Relaxed surfaces of ScHf3C4 (Pm-3m)

Miller indices refer to the conventional cell with roughly a = 4.6 Å. A slab's termination, or an adsorbate's site, needn't be the most stable one. Unless it was free, the lattice is the bulk crystal's, which may come from another functional.

A (100) slab (12 C, 9 Hf and 3 Sc atoms), relaxed in PBEsol with the first 8 atoms held:
24
Lattice="4.6043 0 0 0 4.6043 0 0 0 26.5106" pbc="T T F"
C 0 0 12.104
Hf 2.302 0 12.104
Hf 0 2.302 12.104
C 2.302 2.302 12.104
Sc 0 0 14.406
C 2.302 0 14.406
C 0 2.302 14.406
Hf 2.302 2.302 14.406
C 0 0 7.415
C 2.302 2.302 7.524
Hf 2.302 0 7.572
Hf 0 2.302 7.572
Sc 0 0 9.811
C 2.302 0 9.783
C 0 2.302 9.783
Hf 2.302 2.302 9.821
C 0 0 16.702
Hf 2.302 0 16.703
Hf 0 2.302 16.703
C 2.302 2.302 16.733
Sc 0 0 19.004
C 2.302 0 18.985
C 0 2.302 18.985
Hf 2.302 2.302 18.955
